Relaxed structures: Fm-3m NaF(100) on I4/mmm Na2HgO2(001)

1 cell of NaF(100) on 1 of Na2HgO2(001), with [01-1] along [010]; the film is strained by +4.2% and +4.2% in the plane and −1.3% along its normal. The learned potential PET-MAD placed the film on the substrate, for up to three pairs of terminations. DFT then relaxed up to 6 Å on each side of the interface, with the rest of the substrate held and the rest of the film rigid, and the same atoms of each slab alone.

The interface (8 F, 3 Hg, 14 Na and 6 O atoms), relaxed in r2SCAN+rVV10:
31
Lattice="3.349 0 0 0 3.349 0 0 0 50.4" pbc="T T F"
Na 1.682 1.675 7.278
O 0.01 3.348 7.598
Hg 0.006 0.002 9.591
O 3.346 3.348 11.573
Na 1.675 1.675 11.934
Na 0 0 13.86
O 1.675 1.675 14.23
Hg 1.675 1.675 16.225
O 1.675 1.675 18.22
Na 0 0 18.59
Na 1.668 1.678 20.521
O 3.343 0.003 20.899
Hg 3.325 0.006 22.875
O 3.307 0.009 24.853
Na 1.634 1.683 25.154
Na 3.302 0.01 27.287
F 1.628 1.685 27.351
F 3.299 0.011 29.573
Na 1.624 1.686 29.585
Na 3.297 0.011 31.836
F 1.623 1.686 31.843
F 3.297 0.013 34.099
Na 1.622 1.687 34.099
Na 3.297 0.013 36.342
F 1.622 1.687 36.342
F 3.297 0.013 38.584
Na 1.622 1.687 38.584
Na 3.304 0.016 40.847
F 1.628 1.69 40.845
F 3.299 0.011 43.124
Na 1.623 1.685 43.093

The strained slab of Fm-3m NaF(100) alone (8 F and 8 Na atoms), relaxed in r2SCAN+rVV10:
16
Lattice="3.349 0 0 0 3.349 0 0 0 30.24" pbc="T T F"
Na 3.283 0.014 7.239
F 1.617 1.686 7.209
F 3.295 0.013 9.489
Na 1.62 1.686 9.485
Na 3.287 0.012 11.75
F 1.62 1.687 11.749
F 3.293 0.015 14.006
Na 1.619 1.69 14.006
Na 3.293 0.015 16.249
F 1.619 1.69 16.249
F 3.293 0.015 18.491
Na 1.619 1.69 18.491
Na 3.3 0.018 20.754
F 1.625 1.692 20.752
F 3.295 0.013 23.031
Na 1.619 1.687 23
